Relaxed surfaces of Ru6AlOsZr6 (R-3)

Miller indices refer to the conventional cell with roughly a = 12.1 Å, c = 5.6 Å. A slab's termination, or an adsorbate's site, needn't be the most stable one. Unless it was free, the lattice is the bulk crystal's, which may come from another functional.

A (3-2-12) slab (5 Al, 5 Os, 30 Ru and 30 Zr atoms), relaxed in r2SCAN:
70
Lattice="7.9089 0 0 2.6267 13.0523 0 0 0 24.2565" pbc="T T F"
Zr 2.591 1.892 7.483
Zr 7.952 5.599 7.492
Zr 5.354 9.411 7.548
Zr 10.448 12.985 7.515
Zr 5.208 3.813 7.609
Zr 2.737 7.389 7.586
Ru 5.207 0.947 7.739
Ru 7.9 2.762 7.731
Os 2.633 4.67 7.746
Ru 5.312 6.571 7.744
Ru 8.004 8.382 7.727
Ru 2.653 10.182 7.739
Al 7.916 11.201 7.709
Ru 5.243 12.201 7.726
Ru 1.303 0.926 9.841
Ru 3.957 2.816 9.848
Zr 1.348 3.77 9.846
Ru 6.578 4.675 9.844
Zr 6.565 7.431 9.824
Ru 3.978 8.395 9.846
Zr 9.206 9.344 9.809
Zr 6.596 13.035 9.801
Zr 6.617 1.84 9.863
Al 3.961 5.609 9.865
Ru 1.333 6.528 9.852
Ru 6.58 10.252 9.873
Zr 3.931 11.219 9.881
Os 9.236 12.133 9.872
Al 0 0 12.128
Ru 5.275 0.935 12.129
Zr 2.569 1.813 12.096
Ru 7.898 2.792 12.121
Zr 5.227 3.76 12.071
Ru 2.635 4.661 12.112
Os 5.268 6.526 12.128
Zr 2.657 7.425 12.067
Ru 7.901 8.391 12.144
Ru 2.638 10.26 12.136
Ru 5.261 12.117 12.127
Zr 7.878 5.628 12.19
Zr 5.309 9.292 12.185
Zr 7.967 11.239 12.16
Os 1.299 0.92 14.385
Zr 6.604 1.834 14.376
Ru 3.955 2.801 14.384
Zr 1.329 3.708 14.448
Ru 6.558 4.657 14.411
Zr 3.971 5.621 14.432
Ru 9.202 6.525 14.404
Al 6.575 7.443 14.392
Ru 3.957 8.377 14.413
Zr 9.188 9.283 14.41
Ru 6.578 10.236 14.408
Zr 3.918 11.213 14.393
Ru 9.233 12.126 14.416
Zr 3.939 0.018 14.456
Ru 5.292 0.851 16.53
Al 2.619 1.851 16.547
Ru 7.883 2.87 16.517
Ru 2.531 4.671 16.529
Ru 5.224 6.481 16.512
Os 7.903 8.383 16.51
Ru 2.635 10.29 16.526
Ru 5.328 12.105 16.518
Zr 5.328 9.239 16.648
Zr 0.088 0.067 16.742
Zr 5.181 3.641 16.708
Zr 7.798 5.663 16.67
Zr 2.583 7.453 16.765
Zr 7.944 11.16 16.774

A (11-20) slab (2 Al, 2 Os, 12 Ru and 12 Zr atoms), relaxed in r2SCAN:
28
Lattice="5.5822 0 0 1.8607 6.9786 0 0 0 26.225" pbc="T T F"
Zr 2.002 3.97 7.696
Ru 4.887 3.862 7.762
Zr 5.525 1.496 8.347
Ru 2.765 1.584 8.547
Zr 5.462 5.944 9.132
Ru 2.712 5.948 9.265
Os 0.939 3.493 10.123
Al 3.753 3.478 10.151
Zr 1.902 1.038 10.938
Ru 4.666 1.007 10.948
Zr 1.9 5.466 11.768
Ru 4.664 5.489 11.806
Zr 5.538 3.01 12.642
Ru 2.792 2.993 12.678
Ru 0.93 0.496 13.547
Zr 3.766 0.48 13.583
Ru 6.501 4.979 14.419
Zr 3.683 5.002 14.457
Zr 1.819 2.452 15.287
Ru 4.638 2.482 15.277
Al 5.551 0.012 16.074
Os 4.644 6.975 16.102
Ru 2.87 4.519 16.96
Zr 5.702 4.524 17.093
Ru 0.956 1.906 17.678
Zr 3.778 1.994 17.878
Zr 3.58 6.498 18.529
Ru 6.278 6.606 18.463

A (14-50) slab (5 Al, 5 Os, 30 Ru and 30 Zr atoms), relaxed in r2SCAN:
70
Lattice="5.5822 0 0 1.8607 18.4636 0 0 0 24.2426" pbc="T T F"
Zr 3.639 1.211 7.496
Zr 3.689 9.269 7.49
Zr 5.627 11.911 7.472
Zr 1.97 14.598 7.535
Zr 5.454 3.973 7.572
Zr 1.955 6.497 7.574
Ru 0.827 1.302 7.721
Ru 2.776 3.899 7.73
Ru 4.635 6.614 7.718
Ru 6.466 9.234 7.701
Ru 2.816 11.908 7.729
Ru 4.803 14.533 7.724
Os 6.519 17.145 7.721
Al 3.725 17.151 7.69
Ru 4.635 2.642 9.835
Zr 1.891 2.664 9.819
Os 0.923 5.265 9.812
Al 3.722 5.262 9.831
Ru 2.798 7.903 9.812
Zr 5.546 7.873 9.791
Ru 4.65 10.556 9.824
Ru 6.524 13.193 9.844
Zr 5.552 15.856 9.83
Zr 1.891 18.455 9.816
Ru 2.792 0.007 9.884
Zr 1.813 10.575 9.855
Zr 3.78 13.165 9.866
Ru 2.793 15.819 9.892
Zr 1.916 6.579 12.03
Ru 0.928 1.32 12.147
Ru 2.793 3.956 12.096
Zr 5.54 3.984 12.064
Ru 4.654 6.589 12.078
Ru 0.935 9.242 12.1
Zr 3.776 9.292 12.109
Os 2.791 11.869 12.121
Al 5.582 11.869 12.121
Zr 1.806 14.447 12.134
Ru 4.647 14.497 12.143
Zr 3.764 1.292 12.178
Zr 3.666 17.16 12.212
Ru 6.51 17.15 12.164
Os 2.799 0.01 14.431
Al 5.582 0.013 14.411
Zr 1.831 2.611 14.424
Ru 4.669 2.633 14.408
Ru 0.93 5.268 14.358
Zr 3.691 5.284 14.426
Ru 2.789 7.92 14.351
Zr 5.612 7.883 14.413
Ru 4.64 10.545 14.398
Zr 1.803 10.574 14.376
Zr 3.769 13.164 14.388
Ru 6.514 13.183 14.419
Ru 2.784 15.836 14.431
Zr 5.618 15.866 14.452
Ru 0.946 1.377 16.512
Ru 2.895 3.974 16.521
Os 4.645 6.594 16.521
Ru 6.361 9.206 16.519
Ru 2.766 11.831 16.514
Ru 4.698 14.505 16.542
Ru 6.529 17.125 16.524
Al 1.857 6.588 16.553
Zr 3.85 1.303 16.671
Zr 5.665 4.065 16.746
Zr 3.612 9.141 16.708
Zr 3.627 17.241 16.669
Zr 5.538 11.828 16.77
Zr 1.893 14.47 16.752

A (10-10) slab (3 Al, 3 Os, 18 Ru and 18 Zr atoms), relaxed in r2SCAN:
42
Lattice="5.5822 0 0 0 12.0873 0 0 0 25.0373" pbc="T T F"
Zr 1.784 10.425 7.656
Ru 4.376 10.551 7.755
Zr 3.707 0.967 7.978
Ru 0.936 0.865 8.245
Zr 0.13 3.536 8.526
Ru 2.949 3.483 8.712
Al 1.887 6.047 9.123
Os 4.722 5.965 9.151
Zr 3.737 8.516 9.346
Ru 0.982 8.646 9.515
Ru 2.741 11.232 10.049
Zr 5.469 11.251 10.086
Ru 4.647 1.738 10.548
Zr 1.906 1.705 10.578
Zr 3.698 4.352 11.018
Ru 0.939 4.301 11.056
Zr 0.049 6.896 11.441
Ru 2.788 6.906 11.515
Zr 1.918 9.532 11.979
Ru 4.638 9.485 11.973
Os 0.93 0 12.519
Al 3.721 0 12.519
Ru 2.805 2.602 13.064
Zr 5.525 2.555 13.058
Ru 4.655 5.181 13.522
Zr 1.812 5.191 13.596
Zr 3.745 7.736 14.019
Ru 0.921 7.786 13.981
Ru 2.795 10.35 14.489
Zr 5.537 10.383 14.459
Zr 1.974 0.836 14.951
Ru 4.702 0.855 14.988
Ru 0.879 3.441 15.523
Zr 3.706 3.572 15.691
Al 5.556 6.04 15.914
Os 2.721 6.123 15.886
Ru 4.494 8.604 16.325
Zr 1.731 8.551 16.511
Ru 0.925 11.222 16.793
Zr 3.736 11.12 17.059
Ru 3.067 1.537 17.282
Zr 0.076 1.662 17.381

A (10-11) slab (6 Al, 6 Os, 36 Ru and 36 Zr atoms), relaxed in r2SCAN:
84
Lattice="7.2224 0 0 -1.4382 13.2361 0 0 0 29.7768" pbc="T T F"
Al 5.803 13.045 7.852
Ru 3.619 3.715 8.093
Zr 4.365 1.197 8.204
Ru -0.76 10.443 8.152
Zr 0.049 7.915 8.261
Ru 3.697 11.859 8.745
Zr 1.423 2.52 8.812
Ru 0.69 5.221 8.805
Zr 4.276 9.105 8.799
Ru 0.728 13.19 9.296
Ru 5.15 6.63 9.356
Zr 5.778 3.816 9.583
Zr 1.456 10.466 9.599
Os 6.478 1.168 9.961
Os 2.121 7.832 10
Zr 2.899 5.106 10.19
Zr 5.773 11.633 10.342
Ru 3.619 2.349 10.661
Ru -0.707 8.978 10.705
Zr 0.029 6.362 11.067
Zr 2.928 12.99 11.071
Ru 0.728 3.611 11.361
Ru 3.6 10.232 11.392
Zr 1.389 0.98 11.727
Zr 4.275 7.599 11.727
Ru 5.068 4.866 12.062
Ru 0.747 11.492 12.093
Al 5.777 2.221 12.409
Al 1.447 8.833 12.419
Ru 2.185 6.137 12.791
Ru 5.067 12.764 12.81
Zr 2.96 3.451 13.064
Zr 5.852 10.039 13.125
Ru 3.608 0.792 13.492
Ru -0.722 7.404 13.503
Zr -0.007 4.655 13.782
Zr 2.883 11.265 13.811
Ru 0.729 2.043 14.18
Ru 3.618 8.657 14.196
Zr 4.351 5.956 14.602
Zr 0.023 12.57 14.606
Os 5.064 3.299 14.874
Os 0.736 9.913 14.903
Zr 5.777 0.642 15.17
Zr 1.449 7.256 15.175
Ru 2.182 4.555 15.581
Ru 5.071 11.169 15.597
Zr 2.917 1.946 15.965
Zr 5.807 8.557 15.994
Ru 6.522 5.808 16.274
Ru 2.192 12.42 16.285
Zr -0.052 3.173 16.652
Zr 2.84 9.761 16.713
Ru 0.733 0.448 16.967
Ru 3.615 7.075 16.986
Al 4.353 4.379 17.358
Al 0.023 10.991 17.367
Ru 5.053 1.72 17.683
Ru 0.732 8.346 17.715
Zr 1.525 5.613 18.05
Zr 4.411 12.232 18.05
Ru 2.2 2.98 18.385
Ru 5.072 9.601 18.415
Zr 2.872 0.222 18.706
Zr 5.771 6.85 18.71
Ru 6.507 4.234 19.071
Ru 2.181 10.863 19.115
Zr 0.027 1.579 19.435
Zr 2.901 8.106 19.587
Os 3.679 5.38 19.777
Os -0.678 12.044 19.816
Zr 4.344 2.746 20.178
Zr 0.022 9.396 20.194
Ru 0.65 6.582 20.42
Ru 5.072 0.022 20.48
Ru 2.103 1.353 21.032
Zr 1.524 4.106 20.977
Ru 5.11 7.991 20.972
Zr 4.377 10.692 20.965
Zr 5.751 5.297 21.516
Ru 6.56 2.769 21.624
Zr 1.435 12.015 21.573
Ru 2.181 9.497 21.683
Al -0.003 0.167 21.924

A (02-21) slab (3 Al, 3 Os, 18 Ru and 18 Zr atoms), relaxed in r2SCAN with the first 16 atoms held:
42
Lattice="7.9089 0 0 -1.3278 7.7966 0 0 0 26.1803" pbc="T T F"
Ru 6.58 1.103 11.044
Zr 1.251 0.155 11.318
Ru 2.615 7.115 11.587
Al 5.253 6.224 11.862
Ru -0.018 5.332 12.136
Zr 2.675 4.496 12.405
Ru 5.254 3.548 12.679
Zr 0.028 2.642 13.015
Ru 2.62 1.765 13.224
Zr 5.28 0.821 13.444
Os 6.567 7.78 13.771
Zr 1.272 6.941 14.097
Ru 3.932 5.998 14.317
Zr 6.524 5.12 14.526
Ru 1.298 4.215 14.862
Zr 3.878 3.267 15.136
Zr 5.232 4.737 7.667
Ru 0.021 3.837 8.073
Al 2.602 3.083 8.255
Zr 0.037 1.325 8.52
Ru 5.165 2.31 8.484
Ru 2.645 0.537 9.026
Zr 3.932 7.392 9.211
Ru 6.454 6.442 9.406
Zr 1.282 5.558 9.479
Os 3.926 4.73 9.937
Zr 6.574 3.811 10.316
Ru 1.278 2.9 10.561
Zr 3.883 2.021 10.774
Ru 6.579 2.424 15.379
Al 1.269 1.545 15.617
Ru 3.918 0.643 15.907
Zr 5.335 7.57 16.316
Ru 0.056 6.641 16.433
Ru 5.318 4.798 16.903
Zr 2.69 5.716 16.905
Zr 0.007 3.987 17.327
Os 2.564 2.98 17.404
Ru -0.119 1.501 17.893
Zr 5.17 2.258 17.91
Zr 2.483 0.441 18.204
Ru 3.686 7.569 18.438

A (41-50) slab (5 Al, 5 Os, 30 Ru and 30 Zr atoms), relaxed in r2SCAN:
70
Lattice="5.5822 0 0 -1.8607 18.4636 0 0 0 26.0941" pbc="T T F"
Zr 2.026 16.127 7.632
Ru -0.977 16.217 7.828
Zr -0.068 4.49 7.956
Ru 2.528 4.607 8.089
Zr 1.838 11.526 8.256
Ru -1.051 11.533 8.402
Al 5.567 0.042 8.629
Os 0.994 18.373 8.64
Zr 1.842 7.035 8.7
Ru 4.696 6.834 8.954
Zr 3.868 13.915 9.058
Ru 1.072 13.975 9.135
Zr 1.878 2.356 9.323
Ru 4.707 2.438 9.495
Zr 3.856 9.436 9.679
Ru 1.042 9.46 9.77
Zr -0.034 16.442 10.159
Ru 2.807 16.406 10.186
Ru 0.883 4.868 10.469
Zr 3.608 4.894 10.505
Os 2.786 11.874 10.727
Al 0.005 11.876 10.767
Zr 3.765 0.386 11.091
Ru 0.93 0.381 11.164
Zr 0.04 7.291 11.415
Ru 2.756 7.338 11.384
Ru -0.939 14.312 11.738
Zr 1.826 14.285 11.691
Ru 2.781 2.816 12.075
Zr 0.061 2.863 12.088
Ru -0.942 9.785 12.333
Zr 1.824 9.82 12.304
Ru 0.936 16.777 12.783
Zr 3.677 16.776 12.831
Al 1.861 5.275 13.047
Os 4.652 5.275 13.047
Ru 0.925 12.237 13.311
Zr 3.766 12.238 13.263
Zr 1.898 0.731 13.79
Ru 4.663 0.766 13.761
Ru 0.94 7.735 14.019
Zr 3.661 7.687 14.007
Zr 0.035 14.729 14.403
Ru 2.8 14.702 14.356
Ru 0.965 3.213 14.71
Zr 3.682 3.26 14.679
Ru 2.791 10.17 14.93
Zr -0.043 10.165 15.003
Al 1.855 17.138 15.327
Os -0.925 17.14 15.367
Zr 0.113 5.657 15.589
Ru 2.838 5.682 15.625
Ru -0.946 12.608 15.908
Zr 1.895 12.572 15.935
Ru 2.68 1.091 16.324
Zr 5.448 1.114 16.415
Ru 4.597 8.112 16.599
Zr 1.843 8.194 16.771
Ru 0.789 15.04 16.96
Zr 3.575 15.1 17.036
Ru 4.608 3.717 17.14
Zr 1.879 3.515 17.394
Al 3.737 10.509 17.466
Os 0.867 10.641 17.454
Ru 2.912 17.481 17.692
Zr 0.022 17.488 17.838
Ru 1.193 5.943 18.006
Zr 3.789 6.06 18.138
Ru 2.838 12.797 18.266
Zr -0.165 12.887 18.462

A (3-1-21) slab (8 Al, 8 Os, 48 Ru and 48 Zr atoms), relaxed in r2SCAN:
112
Lattice="10.2028 0 0 2.0585 14.2974 0 0 0 27.9117" pbc="T T F"
Al 0.152 0.17 7.848
Ru 3.211 9.269 7.981
Ru 2.089 2.061 8.052
Zr 5.172 10.979 8.126
Zr 4.168 3.808 8.16
Zr 7.19 0.454 8.438
Ru 6.233 5.809 8.45
Ru 7.23 12.958 8.444
Zr 8.187 7.55 8.471
Ru 9.216 2.243 8.839
Zr 1.005 4.305 8.772
Zr 2.022 11.42 8.789
Ru 10.164 9.49 8.896
Os 4.053 13.213 9.139
Os 3.101 5.973 9.226
Zr 4.062 0.775 9.298
Zr 5.085 7.933 9.276
Ru 6.076 2.685 9.639
Ru 7.088 9.848 9.612
Zr 8.064 4.608 9.738
Zr 9.076 11.774 9.725
Ru 10.114 6.506 10.045
Ru 11.185 13.68 10.042
Zr 2.024 8.414 10.138
Zr 1.039 1.36 10.29
Ru 3.101 3.245 10.542
Ru 4.101 10.403 10.497
Al 5.119 5.123 10.788
Al 6.142 12.277 10.774
Ru 7.152 6.997 10.96
Ru 8.191 14.143 10.964
Zr 8.193 1.757 11.272
Zr 9.225 8.915 11.25
Ru 10.216 3.669 11.433
Ru 11.253 10.807 11.404
Zr 2.1 5.542 11.637
Zr 3.131 12.692 11.628
Ru 3.072 0.302 11.9
Ru 4.091 7.457 11.88
Zr 5.087 2.245 12.087
Zr 6.098 9.388 12.052
Os 7.148 4.088 12.348
Os 8.17 11.238 12.329
Zr 9.192 5.917 12.579
Zr 10.224 13.052 12.579
Ru 10.193 0.738 12.838
Ru 11.227 7.883 12.81
Zr 2.981 9.78 13.023
Zr 1.968 2.66 13.082
Ru 5.102 11.676 13.25
Ru 4.079 4.53 13.274
Zr 6.097 6.415 13.43
Zr 7.13 13.561 13.427
Ru 7.132 1.171 13.74
Ru 8.16 8.314 13.722
Al 10.203 10.208 13.944
Al 9.173 3.081 13.967
Ru 1.014 4.975 14.19
Ru 2.042 12.118 14.172
Zr 3.076 6.874 14.481
Zr 4.102 14.026 14.485
Ru 5.094 8.759 14.638
Ru 4.072 1.613 14.662
Zr 7.206 10.629 14.83
Zr 6.192 3.509 14.889
Ru 8.149 5.406 15.102
Ru 9.184 12.551 15.074
Zr 9.153 0.237 15.332
Zr 10.184 7.372 15.333
Os 1.004 2.051 15.583
Os 2.026 9.201 15.564
Zr 4.087 11.044 15.824
Zr 3.076 3.9 15.86
Ru 5.083 5.832 16.032
Ru 6.102 12.987 16.011
Zr 6.043 0.597 16.283
Zr 7.074 7.747 16.274
Ru 8.123 2.482 16.508
Ru 9.161 9.62 16.479
Zr 11.183 11.532 16.64
Zr 10.152 4.374 16.661
Ru 3.041 13.443 16.947
Ru 2.021 6.292 16.952
Al 3.031 1.012 17.137
Al 4.055 8.166 17.124
Ru 5.072 2.886 17.415
Ru 6.073 10.044 17.37
Zr 8.135 11.929 17.621
Zr 7.15 4.875 17.773
Ru 9.263 6.783 17.867
Ru 10.25 13.906 17.87
Zr 10.301 1.515 18.187
Zr 11.313 8.681 18.174
Ru 2.086 3.441 18.3
Ru 3.097 10.604 18.272
Zr 4.089 5.356 18.636
Zr 5.112 12.514 18.614
Os 6.072 7.316 18.686
Os 5.12 0.076 18.773
Ru 9.212 3.799 19.016
Zr 7.152 1.869 19.123
Zr 8.169 8.984 19.14
Ru 10.16 11.046 19.073
Zr 0.987 5.739 19.441
Ru 1.943 0.331 19.468
Ru 2.941 7.48 19.462
Zr 1.984 12.834 19.474
Zr 4.002 2.31 19.785
Zr 5.005 9.481 19.751
Ru 5.963 4.02 19.931
Ru 7.084 11.228 19.86
Al 9.022 13.119 20.064

A (07-72) slab (8 Al, 8 Os, 48 Ru and 48 Zr atoms), relaxed in r2SCAN:
112
Lattice="12.0873 0 0 0 14.7768 0 0 0 24.3395" pbc="T T F"
Zr 5.156 2.086 7.619
Zr 3.444 6.342 7.572
Zr 1.708 10.485 7.613
Zr 10.416 4.295 7.712
Zr 8.379 8.564 7.69
Zr 6.808 12.444 7.651
Al 12.066 0.026 7.809
Ru 2.672 1.061 7.799
Ru 7.898 3.197 7.816
Ru 1.014 5.311 7.806
Ru 11.331 9.536 7.825
Ru 9.505 13.747 7.831
Os 5.932 7.489 7.868
Ru 4.378 11.521 7.851
Zr 9.512 1.363 8.716
Zr 11.181 12.011 8.725
Zr 2.505 3.511 8.822
Zr 7.675 5.621 8.751
Zr 0.769 7.63 8.831
Zr 4.285 14.027 8.815
Ru 6.797 0.281 8.862
Os 12.011 2.482 8.893
Ru 5.096 4.527 8.873
Ru 10.211 6.676 8.893
Ru 3.379 8.767 8.89
Ru 8.547 10.885 8.94
Ru 1.655 12.928 8.872
Al 5.974 9.836 8.996
Zr 1.722 0.672 10.139
Ru 4.361 1.742 10.168
Zr 6.941 2.744 10.191
Ru 9.535 3.896 10.19
Al 0.025 4.936 10.241
Ru 2.58 5.977 10.206
Zr 5.16 7.079 10.231
Ru 7.758 8.132 10.211
Zr 10.413 9.191 10.228
Ru 0.878 10.194 10.193
Zr 3.497 11.219 10.201
Os 6.053 12.305 10.212
Zr 8.582 13.415 10.213
Ru 11.218 14.411 10.229
Zr 11.226 2.171 11.435
Zr 9.527 6.298 11.443
Ru 8.643 1.061 11.498
Ru 1.746 3.168 11.479
Zr 4.344 4.222 11.522
Ru 6.917 5.266 11.508
Os 12.081 7.387 11.514
Zr 2.507 8.469 11.54
Zr 7.733 10.531 11.494
Ru 10.373 11.604 11.49
Zr 0.84 12.57 11.472
Ru 3.478 13.715 11.484
Al 6.032 14.767 11.465
Ru 5.182 9.498 11.563
Ru 0.862 0.335 12.777
Zr 3.536 1.364 12.799
Os 6.05 2.446 12.826
Ru 11.214 4.567 12.831
Zr 1.699 5.612 12.818
Ru 9.488 8.772 12.841
Ru 7.758 13.006 12.85
Zr 10.398 14.079 12.845
Zr 8.604 3.536 12.897
Ru 4.298 6.665 12.86
Zr 6.905 7.662 12.904
Al 0.011 9.843 12.875
Ru 2.566 10.895 12.856
Zr 5.203 12.04 12.868
Zr 7.718 0.643 14.112
Ru 10.373 1.701 14.128
Zr 0.883 2.754 14.109
Ru 3.464 3.856 14.134
Al 6.019 4.897 14.099
Ru 8.596 5.937 14.15
Zr 11.189 7.09 14.148
Ru 6.913 10.199 14.11
Zr 9.549 11.195 14.127
Os 12.078 12.305 14.127
Zr 2.546 13.391 14.138
Ru 5.166 14.416 14.146
Ru 1.683 8.091 14.171
Zr 4.322 9.161 14.201
Al 0.069 14.774 15.343
Ru 2.665 1.066 15.45
Ru 7.92 3.158 15.446
Os 6.12 7.351 15.446
Ru 9.584 13.725 15.4
Zr 5.275 2.203 15.508
Ru 0.947 5.306 15.466
Zr 3.538 6.322 15.518
Ru 11.334 9.552 15.478
Zr 1.759 10.583 15.525
Ru 4.388 11.682 15.467
Zr 10.456 4.212 15.589
Zr 8.619 8.47 15.623
Zr 6.95 12.599 15.614
Ru 6.8 0.297 16.515
Os 0.111 2.344 16.472
Ru 5.029 4.522 16.534
Ru 10.233 6.636 16.524
Ru 3.372 8.772 16.541
Al 6.065 9.807 16.53
Ru 8.626 10.863 16.509
Ru 1.666 13.089 16.488
Zr 9.752 1.269 16.65
Zr 7.715 5.538 16.628
Zr 0.888 7.747 16.721
Zr 11.323 12.166 16.689
Zr 4.335 14.125 16.726
Zr 2.599 3.491 16.767

A (8-3-52) slab (8 Al, 8 Os, 48 Ru and 48 Zr atoms), relaxed in r2SCAN:
112
Lattice="7.2224 0 0 -1.4698 24.7302 0 0 0 24.3651" pbc="T T F"
Zr 1.505 7.648 7.62
Zr 4.377 11.197 7.593
Zr 0.241 14.768 7.642
Zr 5.75 4.192 7.732
Zr 2.862 18.05 7.666
Zr 5.735 21.746 7.654
Ru 0.676 2.387 7.846
Ru 3.506 5.98 7.809
Ru 6.443 9.506 7.827
Ru 0.587 20.114 7.843
Al 2.899 0.61 7.857
Os 2.294 13.072 7.851
Ru 4.963 16.461 7.857
Ru 3.52 23.571 7.855
Zr 0.11 11.78 8.737
Zr 5.762 1.132 8.757
Zr 1.557 4.672 8.825
Zr 4.412 8.15 8.817
Ru 5.165 13.513 8.838
Zr 1.43 22.408 8.784
Os 3.702 2.931 8.92
Ru 6.612 6.423 8.911
Ru 2.275 9.957 8.877
Ru 0.76 17.044 8.927
Zr 5.754 18.808 8.857
Ru 3.639 20.525 8.901
Ru -0.725 24.051 8.93
Al 2.934 15.306 8.981
Zr 1.427 1.755 10.174
Ru 6.468 3.563 10.196
Al 4.321 5.325 10.247
Ru 2.188 7.087 10.192
Zr -0.003 8.897 10.246
Ru 5.068 10.636 10.192
Zr 2.92 12.437 10.207
Ru 0.735 14.173 10.194
Zr 5.707 15.869 10.186
Os 3.557 17.671 10.214
Zr 1.443 19.485 10.218
Ru -0.804 21.197 10.227
Zr 4.264 22.908 10.249
Ru 2.136 24.723 10.28
Ru 6.48 0.591 11.534
Zr 4.336 2.415 11.477
Ru 2.167 4.139 11.504
Zr -0.031 5.865 11.458
Os 5.075 7.678 11.495
Zr 2.99 9.453 11.505
Ru 0.738 11.203 11.511
Zr 5.806 12.877 11.494
Zr 1.433 16.477 11.468
Ru -0.789 18.266 11.502
Al 4.294 20.014 11.495
Ru 2.104 21.783 11.529
Ru 3.592 14.747 11.555
Zr -0.055 23.56 11.563
Ru 5.073 4.716 12.831
Zr 2.916 6.477 12.802
Ru 0.756 8.254 12.836
Ru -0.731 15.289 12.81
Ru 2.163 1.168 12.861
Zr -0.006 2.892 12.888
Al 5.788 10.023 12.87
Ru 3.65 11.771 12.863
Zr 1.428 13.56 12.898
Zr 4.277 17.159 12.871
Ru 2.123 18.834 12.854
Zr -0.129 20.584 12.86
Os 5.008 22.359 12.87
Zr 2.891 24.172 12.907
Ru 0.725 5.314 14.085
Zr 5.819 7.129 14.116
Ru 3.664 8.84 14.138
Zr 1.418 10.552 14.147
Zr 2.863 21.14 14.119
Al -1.46 24.712 14.119
Ru 5.085 1.743 14.169
Zr 2.904 3.552 14.191
Os -0.697 12.366 14.151
Zr 4.376 14.168 14.179
Ru 2.125 15.864 14.171
Zr -0.059 17.6 14.158
Ru 5.015 19.401 14.173
Ru 0.673 22.95 14.173
Os 0.628 2.376 15.445
Ru 3.585 5.986 15.435
Ru 2.101 12.993 15.438
Al -0.074 14.731 15.384
Zr 2.773 0.635 15.54
Ru 6.444 9.512 15.464
Zr 4.329 11.228 15.508
Ru 4.918 16.524 15.527
Ru 0.585 20.08 15.488
Zr 5.671 21.887 15.548
Ru 3.471 23.614 15.455
Zr 5.79 4.175 15.608
Zr 1.43 7.629 15.581
Zr 2.75 18.257 15.628
Ru 3.655 2.92 16.519
Al 1.432 4.697 16.509
Ru 6.563 6.466 16.51
Ru 2.274 9.923 16.523
Ru 5.12 13.576 16.508
Os 0.566 16.965 16.514
Ru 3.64 20.531 16.538
Zr 5.803 1.115 16.633
Ru -0.646 24.057 16.557
Zr 4.348 8.291 16.711
Zr -0.002 11.987 16.699
Zr 2.62 15.269 16.724
Zr 1.356 22.389 16.745
Zr 5.706 18.84 16.772

A (21-30) slab (8 Al, 8 Os, 48 Ru and 48 Zr atoms), relaxed in r2SCAN:
112
Lattice="5.5822 0 0 0 31.9799 0 0 0 24.3408" pbc="T T F"
Zr 3.869 7.008 7.614
Zr 3.843 11.253 7.633
Zr 3.753 20.555 7.642
Zr 3.762 25.168 7.631
Zr 3.772 29.717 7.643
Zr 3.658 2.305 7.686
Ru 0.795 2.307 7.814
Ru 0.915 6.993 7.818
Ru 0.894 11.282 7.841
Os 0.952 15.933 7.795
Al 3.784 15.938 7.795
Ru 0.794 20.538 7.809
Ru 0.835 25.18 7.843
Ru 0.849 29.7 7.856
Zr 0.031 13.694 8.732
Zr 0.044 18.179 8.724
Zr 0.116 0.066 8.838
Zr 0.112 4.567 8.759
Ru 2.899 4.602 8.848
Zr 0.098 22.865 8.775
Ru 2.899 0.036 8.902
Os 2.812 9.132 8.889
Ru 2.9 13.607 8.884
Ru 2.913 18.286 8.896
Ru 2.921 22.851 8.895
Zr 0.023 27.432 8.891
Ru 2.898 27.433 8.912
Al 0.001 9.137 8.966
Al 1.828 2.317 10.229
Os 4.627 2.319 10.181
Zr 1.812 6.9 10.163
Ru 4.629 6.888 10.162
Zr 1.804 11.382 10.184
Ru 4.631 11.381 10.202
Ru 4.693 15.944 10.243
Zr 1.917 15.953 10.155
Zr 1.787 20.526 10.233
Ru 4.626 20.54 10.188
Ru 4.629 25.148 10.214
Zr 1.896 25.185 10.241
Zr 1.87 29.67 10.243
Ru 4.608 29.712 10.212
Zr 3.679 4.552 11.411
Ru 0.898 0.034 11.499
Zr 3.668 0.07 11.473
Ru 0.911 4.585 11.465
Ru 0.907 9.132 11.544
Zr 3.762 9.148 11.47
Ru 0.936 13.667 11.525
Zr 3.714 13.662 11.527
Ru 0.946 18.252 11.49
Zr 3.809 18.289 11.49
Ru 0.927 22.837 11.493
Zr 3.787 22.79 11.491
Os 0.904 27.427 11.53
Al 3.722 27.431 11.495
Zr 0.008 2.328 12.813
Ru 2.786 2.323 12.816
Ru 2.814 6.858 12.796
Ru 2.824 15.956 12.842
Al 0 20.539 12.846
Os 2.818 20.543 12.811
Ru 2.794 25.133 12.848
Zr 5.517 25.18 12.849
Zr 5.542 6.842 12.871
Zr 0.042 11.438 12.93
Ru 2.811 11.405 12.876
Zr 0.054 15.92 12.868
Ru 2.775 29.718 12.851
Zr 5.495 29.681 12.851
Ru 4.611 0.046 14.098
Ru 4.673 4.609 14.138
Al 1.893 13.673 14.112
Zr 1.851 18.3 14.098
Ru 4.695 18.258 14.129
Zr 1.826 22.785 14.099
Ru 4.675 22.822 14.127
Zr 1.935 27.444 14.107
Zr 1.804 0.037 14.186
Zr 1.917 4.608 14.157
Zr 1.909 9.09 14.178
Ru 4.675 9.102 14.179
Os 4.677 13.671 14.16
Ru 4.678 27.43 14.153
Al 3.72 6.852 15.375
Ru 0.822 15.954 15.438
Ru 0.823 20.537 15.428
Ru 0.8 25.118 15.446
Ru 0.809 29.684 15.445
Ru 0.822 2.383 15.457
Os 0.909 6.858 15.452
Ru 0.823 11.388 15.493
Zr 3.606 15.924 15.503
Zr 3.698 20.538 15.45
Zr 3.69 2.296 15.609
Zr 3.609 11.423 15.582
Zr 3.624 25.105 15.566
Zr 3.677 29.791 15.617
Os 2.769 0.057 16.545
Al 5.519 0.052 16.546
Ru 2.828 4.708 16.5
Ru 2.807 8.997 16.523
Ru 2.926 13.683 16.527
Ru 2.873 18.27 16.485
Ru 2.886 22.79 16.498
Ru 2.927 27.432 16.532
Zr 5.461 4.737 16.707
Zr 5.434 8.982 16.727
Zr 0.063 13.685 16.655
Zr 5.532 18.253 16.698
Zr 5.541 22.802 16.71
Zr 5.55 27.414 16.699
